Relaxed point defects in AlGa2N3 (P-4m2)

Each is one defect in a periodic cell, named by the atoms that it adds and removes. Nearby atoms may have rearranged, and its site needn't be the most stable one. Unless it was free, the lattice is the bulk crystal's, which may come from another functional.

One N vacancy (Al32Ga64N95, charge +1), loosely relaxed in r2SCAN:
191
Lattice="6.3042 6.3042 0 -6.3042 6.3042 0 0 0 26.7004" pbc="T T T"
N -3.151 3.152 0.011
N -0.001 3.154 0.011
N 3.153 3.154 0.011
N -3.151 6.304 0.011
N -0.001 6.305 0.011
N 3.153 6.304 0.011
N 6.303 6.303 0.011
N -0.001 9.457 0.011
Al 0 1.576 1.059
Al -3.152 4.728 1.063
Al -0.001 4.73 1.063
Al 3.152 4.73 1.064
Al -3.152 7.881 1.059
Al 0 7.881 1.063
Al 3.151 7.88 1.063
Al 0 11.032 1.063
N -1.574 1.577 2.141
N 1.576 1.577 2.137
N -4.728 4.73 2.143
N -1.577 4.729 2.15
N 1.576 4.728 2.142
N 4.728 4.728 2.15
N -1.578 7.88 2.142
N 1.576 7.881 2.141
Al -1.58 3.148 3.191
Al 1.577 3.151 3.182
Al -4.729 6.306 3.182
Al -1.572 6.309 3.192
Al 1.576 6.306 3.19
Al 4.724 6.309 3.191
Al -1.573 9.452 3.191
Al 1.575 9.456 3.19
N 0.012 3.148 4.261
N 3.14 3.147 4.262
N -3.152 3.154 4.251
N -6.293 6.309 4.261
N -3.165 6.309 4.261
N -0.001 6.303 4.252
N 3.153 6.304 4.252
N -0.002 9.457 4.252
Ga -0.016 1.577 5.379
Ga -3.147 4.724 5.391
Ga -0.005 4.733 5.391
Ga 3.156 4.734 5.391
Ga -3.137 7.88 5.38
Ga -0.001 7.88 5.385
Ga 3.152 7.881 5.385
Ga -0.006 11.027 5.391
N -1.559 1.577 6.536
N -4.729 4.747 6.525
N -1.576 4.728 6.531
N 1.576 4.71 6.526
N 4.727 4.729 6.531
N -1.594 7.881 6.537
N 1.576 7.881 6.531
Ga -1.579 3.157 7.669
Ga 1.577 3.165 7.679
Ga -4.728 6.291 7.679
Ga -1.572 6.3 7.668
Ga 1.576 6.305 7.675
Ga 4.725 6.3 7.668
Ga -1.572 9.461 7.669
Ga 1.576 9.457 7.675
N 0.005 0.015 8.786
N 0.005 3.137 8.786
N -3.151 3.153 8.795
N -3.156 6.319 8.786
N -0.001 6.303 8.795
N 3.153 6.304 8.795
N -3.156 9.442 8.786
N -0.001 9.458 8.795
Ga -3.157 4.726 9.94
Ga 0.006 4.73 9.94
Ga 3.147 4.731 9.94
Ga 0.002 7.881 9.943
Ga 3.151 7.881 9.943
Ga 0.006 11.031 9.94
Ga 0.001 1.576 9.954
Ga -3.152 7.881 9.954
N -1.576 1.576 11.066
N 1.577 1.576 11.071
N -4.727 4.731 11.065
N -1.575 4.728 11.056
N 1.576 4.726 11.065
N 4.729 4.728 11.056
N -1.574 7.881 11.066
N 1.576 7.88 11.067
Ga -1.577 3.153 12.214
Ga 1.576 3.153 12.219
Ga -4.728 6.304 12.219
Ga -1.575 6.304 12.214
Ga 1.577 6.305 12.215
Ga 4.727 6.304 12.214
Ga -1.575 9.457 12.214
Ga 1.577 9.456 12.215
N -3.152 3.153 13.339
N -0.001 3.154 13.34
N 3.154 3.154 13.34
N -3.15 6.303 13.34
N 0 6.304 13.339
N 3.152 6.303 13.339
N 6.303 6.303 13.34
N 0 9.458 13.339
Ga -0.001 1.576 14.487
Ga -3.151 4.728 14.488
Ga 0 4.729 14.488
Ga 3.153 4.729 14.489
Ga -3.15 7.881 14.487
Ga 0 7.88 14.486
Ga 3.153 7.88 14.487
Ga 0 11.032 14.488
N -1.576 1.576 15.615
N 1.576 1.576 15.613
N -4.728 4.729 15.615
N -1.576 4.728 15.616
N 1.576 4.729 15.615
N 4.728 4.729 15.616
N -1.575 7.881 15.615
N 1.576 7.88 15.614
Ga -1.576 3.152 16.76
Ga 1.577 3.152 16.759
Ga -4.728 6.305 16.759
Ga -1.576 6.305 16.76
Ga 1.576 6.305 16.759
Ga 4.728 6.305 16.76
Ga -1.576 9.456 16.76
Ga 1.576 9.456 16.759
N 0 0.001 17.891
N -3.152 3.152 17.891
N 0.001 3.152 17.891
N 3.152 3.152 17.891
N -3.152 6.305 17.891
N 0 6.305 17.891
N 3.152 6.305 17.891
N 0 9.457 17.891
Ga 0 1.576 19.031
Ga -3.152 4.728 19.031
Ga 0 4.728 19.031
Ga 3.152 4.728 19.031
Ga -3.152 7.881 19.032
Ga 0 7.88 19.031
Ga 3.152 7.88 19.032
Ga 0 11.033 19.031
N -1.576 1.576 20.167
N 1.576 1.576 20.167
N -4.728 4.728 20.167
N -1.576 4.728 20.167
N 1.576 4.728 20.167
N 4.728 4.728 20.167
N -1.576 7.88 20.167
N 1.576 7.88 20.167
Ga -1.576 3.152 21.306
Ga 1.576 3.152 21.306
Ga -4.728 6.304 21.306
Ga -1.576 6.304 21.307
Ga 1.576 6.304 21.306
Ga 4.728 6.305 21.306
Ga -1.576 9.456 21.306
Ga 1.576 9.456 21.306
N 0 0.001 22.46
N -3.152 3.153 22.459
N 0 3.152 22.46
N 3.152 3.152 22.46
N -3.152 6.305 22.46
N 0 6.305 22.459
N 3.152 6.305 22.46
N 0 9.457 22.459
Al 0 1.577 23.507
Al -3.152 4.729 23.506
Al 0 4.729 23.506
Al 3.152 4.728 23.506
Al -3.152 7.881 23.507
Al 0 7.881 23.507
Al 3.152 7.881 23.507
Al 0 11.033 23.506
N -1.576 1.576 24.579
N 1.576 1.576 24.58
N -4.728 4.728 24.578
N -1.576 4.729 24.577
N 1.576 4.729 24.578
N 4.728 4.728 24.577
N -1.576 7.881 24.578
N 1.576 7.881 24.579
Al -1.577 3.153 25.634
Al 1.576 3.154 25.635
Al -4.728 6.303 25.635
Al -1.576 6.304 25.634
Al 1.576 6.305 25.635
Al 4.728 6.304 25.634
Al -1.576 9.457 25.634
Al 1.576 9.457 25.635

One N vacancy (Al32Ga64N95, charge -1), loosely relaxed in r2SCAN:
191
Lattice="6.3042 6.3042 0 -6.3042 6.3042 0 0 0 26.7004" pbc="T T T"
Al -0.005 1.576 1.072
Al -3.153 4.725 1.058
Al 0.001 4.732 1.058
Al 3.152 4.732 1.058
Al -3.147 7.881 1.072
Al 0.005 7.88 1.065
Al 3.147 7.88 1.065
Al 0 11.029 1.058
N 1.576 1.577 2.115
N -1.576 4.729 2.097
N 4.728 4.728 2.097
N 1.576 4.752 2.104
N -1.563 7.881 2.123
N 1.576 7.881 2.128
N 4.715 7.881 2.122
N 1.576 11.01 2.103
Al -1.592 3.163 3.189
Al 1.577 3.173 3.174
Al -4.728 6.285 3.173
Al -1.559 6.294 3.189
Al 1.576 6.309 3.209
Al 4.712 6.294 3.188
Al -1.559 9.467 3.189
Al 1.577 9.453 3.208
N -0.017 3.206 4.178
N 3.171 3.205 4.179
N -3.134 6.253 4.178
N -0.018 12.556 4.177
N -3.157 3.158 4.257
N 0.006 6.3 4.258
N 3.147 6.299 4.258
N 0.006 9.462 4.258
Ga 0.25 1.577 5.267
Ga -3.402 7.881 5.269
Ga 0.006 4.703 5.405
Ga 3.148 4.702 5.406
Ga -3.157 4.756 5.404
Ga -0.054 7.881 5.404
Ga 3.208 7.881 5.402
Ga 0.006 11.059 5.405
N -1.432 1.577 6.484
N -1.576 4.729 6.533
N -1.719 7.88 6.485
N 1.578 7.88 6.532
N -1.575 11.032 6.534
N 1.577 4.588 6.572
N -4.727 4.869 6.572
Ga -1.545 3.143 7.65
Ga -1.607 6.314 7.653
Ga 1.577 6.25 7.653
Ga 4.759 6.314 7.651
Ga -1.606 9.447 7.653
Ga 1.577 9.511 7.653
Ga 1.576 2.909 7.777
Ga -4.728 6.549 7.777
N -3.146 3.147 8.786
N -0.005 6.309 8.786
N 3.159 6.309 8.786
N -0.005 9.451 8.786
N -0.042 3.166 8.866
N -3.11 6.291 8.867
N 6.263 6.292 8.866
N -3.11 9.469 8.867
Ga -3.141 4.711 9.941
Ga -0.012 4.746 9.942
Ga 3.164 4.746 9.942
Ga 0.004 7.88 9.92
Ga 3.148 7.88 9.92
Ga -0.011 11.015 9.941
Ga -0.023 1.577 9.966
Ga -3.13 7.88 9.966
N 1.575 1.576 11.093
N -1.576 4.728 11.107
N 1.576 4.741 11.082
N 4.728 4.728 11.107
N -1.551 7.88 11.103
N 1.576 7.88 11.076
N 4.702 7.881 11.103
N 1.576 11.02 11.082
Ga -1.579 3.152 12.22
Ga 1.576 3.158 12.206
Ga -4.728 6.299 12.205
Ga -1.573 6.305 12.221
Ga 1.576 6.309 12.211
Ga 4.725 6.305 12.22
Ga -1.573 9.456 12.22
Ga 1.576 9.451 12.211
N 0.002 3.153 13.359
N 3.15 3.153 13.359
N -6.302 6.304 13.359
N -3.155 6.304 13.359
N 0.005 6.305 13.365
N 3.148 6.305 13.365
N 0.005 9.456 13.365
N 3.148 9.456 13.365
Ga 0.004 1.577 14.484
Ga -3.153 4.729 14.486
Ga 0.002 4.728 14.486
Ga 3.151 4.728 14.486
Ga -3.155 7.881 14.484
Ga 0.002 7.881 14.488
Ga 3.151 7.881 14.489
Ga 0.002 11.034 14.486
N -1.574 1.577 15.628
N 1.577 1.577 15.631
N -4.728 4.73 15.632
N -1.575 4.729 15.628
N 1.577 4.728 15.632
N 4.729 4.729 15.628
N -1.577 7.881 15.628
N 1.577 7.881 15.633
Ga -1.575 3.153 16.757
Ga 1.577 3.152 16.76
Ga -4.728 6.306 16.76
Ga -1.576 6.305 16.757
Ga 1.577 6.304 16.76
Ga 4.729 6.305 16.757
Ga -1.576 9.457 16.757
Ga 1.577 9.458 16.76
N 0 0.001 17.899
N -3.151 3.153 17.899
N 0 3.153 17.899
N 3.153 3.153 17.899
N -3.151 6.305 17.9
N 0 6.305 17.899
N 3.153 6.305 17.899
N 0 9.457 17.899
Ga 0 1.577 19.032
Ga -3.151 4.728 19.032
Ga 0 4.729 19.032
Ga 3.153 4.729 19.032
Ga -3.151 7.881 19.033
Ga 0 7.881 19.032
Ga 3.153 7.881 19.032
Ga 0 11.033 19.032
N -1.576 1.576 20.17
N 1.576 1.576 20.17
N -4.728 4.728 20.169
N -1.576 4.728 20.17
N 1.576 4.729 20.169
N 4.728 4.728 20.17
N -1.576 7.88 20.17
N 1.576 7.88 20.169
Ga -1.576 3.153 21.309
Ga 1.576 3.153 21.309
Ga -4.728 6.304 21.309
Ga -1.577 6.304 21.309
Ga 1.576 6.304 21.309
Ga 4.728 6.304 21.309
Ga -1.577 9.457 21.309
Ga 1.576 9.457 21.309
N 0 0 22.455
N -3.152 3.153 22.455
N 0 3.152 22.455
N 3.151 3.152 22.455
N -3.153 6.304 22.455
N -0.001 6.304 22.455
N 3.152 6.304 22.455
N -0.001 9.457 22.455
Al 0 1.576 23.509
Al -3.153 4.729 23.51
Al -0.001 4.728 23.51
Al 3.151 4.728 23.51
Al -3.154 7.88 23.509
Al -0.002 7.88 23.508
Al 3.153 7.88 23.509
Al -0.001 11.033 23.51
N -1.575 1.576 24.563
N 1.576 1.576 24.564
N -4.729 4.73 24.566
N -1.577 4.728 24.566
N 1.575 4.727 24.566
N 4.727 4.728 24.566
N -1.578 7.88 24.563
N 1.575 7.88 24.56
Al 1.576 3.149 25.639
Al -1.575 3.151 25.637
Al -4.728 6.307 25.639
Al -1.578 6.306 25.637
Al 1.576 6.306 25.634
Al 4.729 6.306 25.637
Al -1.578 9.455 25.637
Al 1.576 9.455 25.634
N 0 0.002 26.691
N 0 3.15 26.691
N 3.151 3.15 26.691
N -3.153 6.307 26.691
N 0 6.309 26.685
N 3.151 6.309 26.685
N 0 9.452 26.685
N 3.151 9.452 26.685

One Ga vacancy (Al32Ga63N96, charge -3), relaxed in r2SCAN:
191
Lattice="6.3042 6.3042 0 -6.3042 6.3042 0 0 0 26.7004" pbc="T T T"
Al 0 1.576 1.072
Al -3.152 4.728 1.077
Al 0 4.728 1.074
Al 3.152 4.728 1.077
Al -3.153 7.88 1.076
Al 0 7.88 1.074
Al 3.154 7.88 1.076
Al 0 11.032 1.075
N -1.573 1.576 2.11
N 1.573 1.576 2.11
N -4.729 4.728 2.112
N -1.574 4.727 2.112
N 1.575 4.727 2.112
N -1.575 7.88 2.109
N 1.575 7.88 2.109
N -1.575 11.032 2.112
Al -1.572 3.15 3.205
Al 1.573 3.15 3.205
Al -4.731 6.305 3.205
Al -1.575 6.305 3.204
Al 1.576 6.305 3.204
Al 4.732 6.305 3.205
Al -1.575 9.455 3.204
Al 1.576 9.455 3.204
N 0 0 4.223
N 0 3.151 4.223
N -3.153 6.308 4.21
N 0 6.305 4.218
N 3.153 6.308 4.21
N -3.153 9.451 4.21
N 0 9.454 4.218
N 3.153 9.451 4.21
Ga 0 1.575 5.424
Ga -3.152 4.728 5.398
Ga 0 4.726 5.419
Ga 3.152 4.728 5.398
Ga -3.155 7.879 5.409
Ga 0 7.88 5.406
Ga 3.156 7.88 5.409
Ga 0 11.033 5.419
N -4.714 4.714 6.494
N -1.589 4.74 6.494
N 1.59 4.74 6.494
N 4.715 4.714 6.494
N -4.718 7.879 6.509
N -1.575 7.879 6.51
N 1.575 7.879 6.511
N 4.719 7.879 6.508
Ga -1.539 3.142 7.71
Ga 1.54 3.142 7.711
Ga -4.764 6.311 7.711
Ga -1.574 6.297 7.683
Ga 1.575 6.297 7.684
Ga 4.765 6.312 7.71
Ga -1.575 9.461 7.683
Ga 1.575 9.462 7.683
N 0 3.247 8.72
N 0 12.511 8.72
N -3.145 6.302 8.792
N 0 6.318 8.8
N 3.146 6.302 8.792
N 0 9.441 8.799
N -3.146 9.456 8.793
N 3.146 9.456 8.792
Ga -3.152 4.727 9.937
Ga 0.001 4.665 9.917
Ga 3.152 4.727 9.937
Ga 0 7.879 9.937
Ga 0 11.093 9.917
Ga -3.216 7.879 9.958
Ga 3.217 7.879 9.959
N -1.576 4.733 11.085
N 1.577 4.733 11.085
N -1.563 7.879 11.078
N 1.563 7.879 11.078
N -1.576 11.025 11.085
N 1.577 11.026 11.085
N -4.634 7.879 11.159
N 4.634 7.879 11.16
Ga -1.566 3.115 12.167
Ga 1.567 3.115 12.167
Ga -4.737 6.339 12.167
Ga -1.584 6.304 12.191
Ga 1.584 6.305 12.191
Ga 4.738 6.339 12.166
Ga -1.584 9.453 12.191
Ga 1.584 9.454 12.191
N -3.164 3.165 13.383
N 0.001 3.162 13.37
N 3.165 3.166 13.383
N -3.14 6.289 13.383
N 0.001 6.305 13.364
N 3.14 6.289 13.383
N 0 9.454 13.364
N 0 12.597 13.37
Ga 0 1.575 14.447
Ga -3.152 4.727 14.476
Ga 0 4.725 14.463
Ga 3.152 4.727 14.476
Ga -3.153 7.879 14.452
Ga 0 7.879 14.464
Ga 3.153 7.879 14.452
Ga 0 11.033 14.463
N -1.575 1.575 15.636
N 1.576 1.575 15.636
N -1.571 4.727 15.65
N 1.571 4.727 15.65
N -1.574 7.879 15.642
N 1.575 7.879 15.642
N -1.571 11.032 15.65
N 1.571 11.032 15.65
Ga -1.574 3.148 16.742
Ga 1.574 3.148 16.742
Ga -4.73 6.307 16.742
Ga -1.575 6.304 16.744
Ga 1.576 6.304 16.744
Ga 4.73 6.307 16.742
Ga -1.575 9.455 16.744
Ga 1.576 9.455 16.744
N 0 0.002 17.914
N 0 3.149 17.914
N -3.153 6.305 17.912
N 0 6.305 17.915
N 3.153 6.304 17.912
N -3.152 9.455 17.912
N 0 9.455 17.915
N 3.153 9.454 17.912
Ga 0 1.575 19.026
Ga -3.152 4.727 19.022
Ga 0 4.726 19.023
Ga 3.152 4.727 19.023
Ga -3.152 7.88 19.025
Ga 0 7.879 19.026
Ga 3.152 7.879 19.025
Ga 0 11.033 19.023
N -1.576 1.576 20.183
N 1.577 1.576 20.183
N -4.728 4.728 20.181
N -1.576 4.727 20.181
N 1.576 4.727 20.181
N 4.728 4.728 20.181
N -1.576 7.88 20.183
N 1.576 7.88 20.183
Ga -1.576 3.151 21.308
Ga 1.576 3.152 21.308
Ga -4.728 6.304 21.308
Ga -1.576 6.303 21.307
Ga 1.576 6.303 21.307
Ga 4.728 6.304 21.308
Ga -1.576 9.456 21.307
Ga 1.576 9.456 21.307
N 0 -0.001 22.466
N -3.152 3.152 22.466
N 0 3.152 22.466
N 3.152 3.152 22.466
N -3.152 6.304 22.466
N 0 6.304 22.466
N 3.152 6.304 22.466
N 0 9.456 22.466
Al 0 1.576 23.513
Al -3.152 4.728 23.513
Al 0 4.727 23.513
Al 3.152 4.728 23.513
Al -3.152 7.88 23.513
Al 0 7.88 23.513
Al 3.152 7.88 23.513
Al 0 11.032 23.513
N -1.576 1.576 24.571
N 1.576 1.576 24.571
N -4.728 4.727 24.571
N -1.576 4.728 24.571
N 1.576 4.728 24.571
N 4.728 4.727 24.571
N -1.576 7.88 24.571
N 1.576 7.88 24.571
Al -1.576 3.152 25.644
Al 1.576 3.152 25.643
Al -4.728 6.303 25.644
Al -1.576 6.304 25.644
Al 1.577 6.304 25.644
Al 4.728 6.303 25.643
Al -1.577 9.456 25.644
Al 1.577 9.456 25.644
N 0 -0.001 26.69
N -3.152 3.152 26.692
N 0 3.152 26.69
N 3.152 3.152 26.692
N -3.152 6.303 26.692
N 0 6.304 26.691
N 3.152 6.304 26.692
N 0 9.456 26.691

One Ga vacancy (Al32Ga63N96, charge -2, atomic moments summing to 0.7 μB), loosely relaxed in r2SCAN:
191
Lattice="6.3042 6.3042 0 -6.3042 6.3042 0 0 0 26.7004" pbc="T T T"
N -3.152 3.151 -0.002
N 3.152 3.151 -0.002
N -3.152 6.303 -0.002
N 3.152 6.303 -0.002
Al 0 1.575 1.068
Al -3.152 4.727 1.072
Al 0 4.727 1.069
Al 3.152 4.727 1.072
Al -3.152 7.879 1.071
Al 0 7.879 1.067
Al 3.153 7.879 1.071
Al 0 11.032 1.069
N -1.574 1.575 2.118
N 1.574 1.575 2.118
N -4.729 4.728 2.119
N -1.574 4.727 2.119
N 1.575 4.727 2.119
N -1.574 7.879 2.117
N 1.574 7.879 2.117
N -1.575 11.032 2.119
Al -1.574 3.15 3.199
Al 1.574 3.15 3.199
Al -4.73 6.305 3.199
Al -1.575 6.304 3.197
Al 1.575 6.304 3.197
Al 4.73 6.305 3.198
Al -1.575 9.455 3.197
Al 1.575 9.455 3.196
N 0 0 4.229
N 0 3.151 4.229
N -3.151 6.307 4.22
N 0 6.306 4.226
N 3.151 6.306 4.22
N -3.151 9.453 4.22
N 0 9.454 4.226
N 3.151 9.453 4.22
Ga 0 1.576 5.407
Ga -3.152 4.728 5.391
Ga 0 4.728 5.405
Ga 3.152 4.728 5.391
Ga -3.149 7.88 5.398
Ga 0 7.88 5.4
Ga 3.15 7.88 5.397
Ga 0 11.031 5.405
N -1.585 4.739 6.503
N 1.585 4.739 6.503
N -4.718 7.88 6.509
N -1.574 7.88 6.517
N 1.574 7.88 6.517
N 4.719 7.88 6.509
N -1.585 11.021 6.503
N 1.585 11.021 6.503
Ga -1.584 3.144 7.68
Ga 1.584 3.144 7.68
Ga -4.72 6.311 7.68
Ga -1.577 6.301 7.682
Ga 1.578 6.301 7.682
Ga 4.72 6.311 7.68
Ga -1.577 9.459 7.682
Ga 1.578 9.459 7.682
N 0 3.276 8.675
N 0 12.483 8.675
N -3.144 6.303 8.797
N 0 6.3 8.799
N 3.145 6.303 8.797
N -3.144 9.456 8.797
N 0 9.459 8.799
N 3.144 9.456 8.797
Ga -3.152 4.727 9.949
Ga 3.152 4.727 9.949
Ga 0 4.672 9.958
Ga -3.211 7.879 9.973
Ga 0 7.88 9.952
Ga 3.212 7.879 9.974
Ga 0 11.087 9.958
N -4.727 4.726 11.085
N -1.577 4.728 11.085
N 1.578 4.728 11.085
N 4.727 4.726 11.085
N -4.66 7.879 11.13
N -1.562 7.879 11.076
N 1.562 7.879 11.076
N 4.661 7.879 11.13
Ga -1.566 3.103 12.176
Ga 1.567 3.103 12.176
Ga -1.584 6.305 12.205
Ga 1.584 6.305 12.205
Ga -4.737 6.351 12.176
Ga 4.738 6.351 12.176
Ga -1.584 9.453 12.205
Ga 1.585 9.453 12.205
N -3.16 3.164 13.376
N 0 3.16 13.364
N 3.16 3.164 13.376
N -3.144 6.291 13.376
N 0 6.304 13.36
N 3.144 6.291 13.376
N 0 9.455 13.36
N 0 12.598 13.364
Ga 0 1.575 14.458
Ga -3.152 4.727 14.482
Ga 0 4.723 14.471
Ga 3.152 4.727 14.482
Ga -3.154 7.879 14.463
Ga 0 7.879 14.474
Ga 3.154 7.879 14.463
Ga 0 11.035 14.471
N -1.575 1.575 15.633
N 1.575 1.575 15.633
N -1.572 4.727 15.644
N 1.572 4.727 15.644
N -1.575 7.879 15.637
N 1.576 7.879 15.637
N -1.572 11.032 15.644
N 1.572 11.031 15.644
Ga -1.574 3.148 16.747
Ga 1.574 3.149 16.747
Ga -4.73 6.306 16.747
Ga -1.575 6.304 16.749
Ga 1.576 6.304 16.75
Ga 4.731 6.306 16.747
Ga -1.575 9.455 16.749
Ga 1.576 9.455 16.749
N 0 0.001 17.91
N 0 3.149 17.91
N -3.151 3.15 17.908
N 3.151 3.15 17.908
N -3.153 6.305 17.908
N 0 6.305 17.911
N 3.153 6.305 17.908
N 0 9.454 17.911
Ga 0 1.575 19.029
Ga -3.152 4.727 19.025
Ga 0 4.727 19.026
Ga 3.152 4.727 19.025
Ga -3.152 7.88 19.027
Ga 0 7.88 19.029
Ga 3.153 7.88 19.027
Ga 0 11.032 19.026
N -1.576 1.576 20.181
N 1.576 1.576 20.181
N -4.728 4.728 20.179
N -1.576 4.728 20.179
N 1.576 4.728 20.179
N 4.728 4.728 20.179
N -1.576 7.88 20.18
N 1.577 7.88 20.18
Ga -1.576 3.152 21.307
Ga 1.576 3.152 21.307
Ga -4.728 6.303 21.307
Ga -1.576 6.303 21.307
Ga 1.576 6.303 21.307
Ga 4.728 6.303 21.307
Ga -1.576 9.456 21.307
Ga 1.576 9.456 21.307
N 0 -0.001 22.466
N -3.152 3.152 22.466
N 0 3.152 22.466
N 3.152 3.152 22.466
N -3.152 6.303 22.466
N 0 6.303 22.465
N 3.152 6.303 22.466
N 0 9.456 22.465
Al 0 1.575 23.511
Al -3.152 4.727 23.511
Al 0 4.727 23.511
Al 3.152 4.727 23.511
Al -3.152 7.879 23.511
Al 0 7.879 23.511
Al 3.152 7.879 23.511
Al 0 11.031 23.511
N -1.576 1.575 24.574
N 1.576 1.575 24.574
N -4.728 4.727 24.574
N -1.576 4.727 24.574
N 1.576 4.727 24.574
N 4.728 4.727 24.574
N -1.576 7.879 24.574
N 1.576 7.879 24.574
Al -1.576 3.151 25.64
Al 1.577 3.151 25.64
Al -4.727 6.303 25.64
Al -1.576 6.303 25.64
Al 1.577 6.303 25.64
Al 4.728 6.303 25.64
Al -1.576 9.455 25.64
Al 1.577 9.455 25.64
N 0 -0.001 26.696
N 0 3.151 26.696
N 0 6.302 26.696
N 0 9.456 26.696

One Al vacancy (Al31Ga64N96, charge -3), relaxed in r2SCAN:
191
Lattice="6.3042 6.3042 0 -6.3042 6.3042 0 0 0 26.7004" pbc="T T T"
Al 0 4.711 1.036
Al -0.001 11.052 1.037
Al -3.151 4.729 1.062
Al 3.151 4.729 1.062
Al -3.171 7.881 1.088
Al 0 7.882 1.063
Al 3.172 7.881 1.088
N -1.577 4.743 2.139
N 1.578 4.743 2.14
N -1.545 7.88 2.139
N 1.545 7.881 2.139
N -1.579 11.019 2.14
N 1.578 11.019 2.139
N -4.535 7.881 2.26
N 4.535 7.881 2.261
Al -1.573 3.122 3.145
Al 1.573 3.121 3.143
Al -4.733 6.336 3.143
Al 4.732 6.336 3.144
Al -1.586 6.308 3.182
Al 1.584 6.309 3.182
Al -1.585 9.454 3.182
Al 1.583 9.454 3.182
N -3.165 3.174 4.286
N 0 3.166 4.256
N 3.164 3.175 4.286
N -3.141 6.283 4.285
N -0.001 6.306 4.263
N 3.14 6.283 4.286
N -0.001 9.454 4.264
N 0 12.596 4.257
Ga -0.001 1.577 5.342
Ga -3.153 4.728 5.39
Ga -0.002 4.726 5.37
Ga 3.152 4.729 5.391
Ga -3.16 7.881 5.352
Ga -0.001 7.88 5.377
Ga 3.158 7.881 5.353
Ga -0.001 11.035 5.37
N -1.572 1.576 6.543
N 1.57 1.576 6.542
N -1.57 4.727 6.563
N 1.568 4.727 6.562
N -1.58 7.88 6.55
N 1.577 7.88 6.55
N -1.569 11.034 6.563
N 1.568 11.034 6.562
Ga -1.574 3.147 7.65
Ga 1.571 3.147 7.649
Ga -4.733 6.31 7.649
Ga 4.731 6.31 7.65
Ga -1.577 6.306 7.652
Ga 1.573 6.306 7.652
Ga -1.576 9.454 7.652
Ga 1.574 9.454 7.652
N -0.001 0.004 8.825
N -0.001 3.147 8.825
N 3.149 3.15 8.82
N -3.155 6.306 8.82
N -0.002 6.306 8.825
N 3.152 6.306 8.82
N -0.001 9.455 8.824
N 3.152 9.454 8.82
Ga -0.001 1.576 9.936
Ga -3.153 4.728 9.927
Ga -0.001 4.727 9.928
Ga 3.151 4.728 9.927
Ga -3.153 7.88 9.93
Ga -0.001 7.88 9.933
Ga 3.151 7.88 9.93
Ga -0.001 11.033 9.928
N 1.577 1.576 11.091
N -4.728 4.728 11.087
N -1.577 4.728 11.087
N 1.576 4.728 11.087
N 4.727 4.728 11.087
N -1.577 7.88 11.09
N 1.576 7.88 11.09
N 4.726 7.88 11.091
Ga -1.577 3.152 12.209
Ga 1.577 3.152 12.209
Ga -4.727 6.303 12.209
Ga -1.576 6.303 12.208
Ga 1.576 6.303 12.208
Ga 4.727 6.303 12.209
Ga -1.576 9.456 12.208
Ga 1.576 9.457 12.208
N 0 -0.001 13.354
N -3.152 3.152 13.355
N 0 3.152 13.354
N 3.152 3.152 13.355
N -3.152 6.303 13.355
N 0 6.304 13.354
N 3.151 6.304 13.355
N 0 9.456 13.354
Ga 0 1.576 14.488
Ga -3.152 4.728 14.488
Ga 0 4.728 14.488
Ga 3.152 4.728 14.488
Ga -3.152 7.88 14.488
Ga 0 7.88 14.488
Ga 3.152 7.88 14.488
Ga 0 11.032 14.488
N -1.576 1.576 15.621
N 1.576 1.576 15.621
N -4.728 4.727 15.62
N -1.576 4.728 15.62
N 1.576 4.728 15.62
N 4.728 4.727 15.62
N -1.576 7.88 15.621
N 1.576 7.88 15.621
Ga -1.577 3.152 16.766
Ga 1.577 3.152 16.766
Ga -4.728 6.303 16.766
Ga -1.577 6.304 16.767
Ga 1.577 6.304 16.767
Ga 4.728 6.303 16.766
Ga -1.577 9.456 16.767
Ga 1.577 9.456 16.767
N -3.152 3.152 17.888
N 0 3.153 17.885
N 3.152 3.152 17.888
N -3.152 6.303 17.888
N 0 6.303 17.885
N 3.153 6.303 17.888
N 0 9.456 17.885
N 0 12.607 17.885
Ga 0 1.576 19.04
Ga -3.152 4.727 19.048
Ga 0 4.728 19.045
Ga 3.152 4.728 19.048
Ga -3.153 7.88 19.047
Ga 0 7.879 19.043
Ga 3.154 7.88 19.047
Ga 0 11.031 19.044
N -1.571 1.576 20.151
N 1.572 1.576 20.151
N -1.574 4.727 20.155
N 1.574 4.727 20.155
N 4.73 4.729 20.155
N -1.575 7.88 20.152
N 1.575 7.88 20.15
N 1.574 11.033 20.155
Ga -1.571 3.149 21.329
Ga 1.571 3.149 21.328
Ga -4.733 6.307 21.327
Ga -1.574 6.305 21.326
Ga 1.574 6.305 21.326
Ga 4.733 6.307 21.328
Ga -1.574 9.455 21.326
Ga 1.574 9.455 21.326
N 0 0.004 22.446
N 0 3.147 22.447
N -3.155 6.312 22.426
N 0 6.304 22.439
N 3.154 6.311 22.426
N 3.154 9.45 22.427
N -3.155 9.45 22.426
N 0 9.458 22.438
Al -3.151 4.729 23.509
Al -0.001 4.722 23.546
Al 3.153 4.729 23.51
Al -3.154 7.881 23.528
Al 0 7.881 23.524
Al 3.154 7.88 23.528
Al 0 11.039 23.547
Al 0.001 1.576 23.557
N -4.705 4.711 24.523
N -1.598 4.746 24.524
N 1.597 4.746 24.523
N 4.707 4.712 24.523
N -1.574 7.882 24.548
N 1.574 7.882 24.548
N -4.714 7.88 24.553
N 4.715 7.881 24.553
Al -1.574 6.297 25.642
Al 1.574 6.297 25.641
Al -1.574 9.466 25.642
Al 1.574 9.465 25.642
Al -1.545 3.148 25.68
Al 1.546 3.15 25.679
Al -4.758 6.308 25.678
Al 4.758 6.31 25.68
N 0.001 3.347 26.563
N 0 12.416 26.563
N -3.138 6.303 26.688
N 0 6.337 26.688
N 3.137 6.303 26.688
N 0 9.427 26.688
N -3.138 9.459 26.688
N 3.138 9.459 26.689
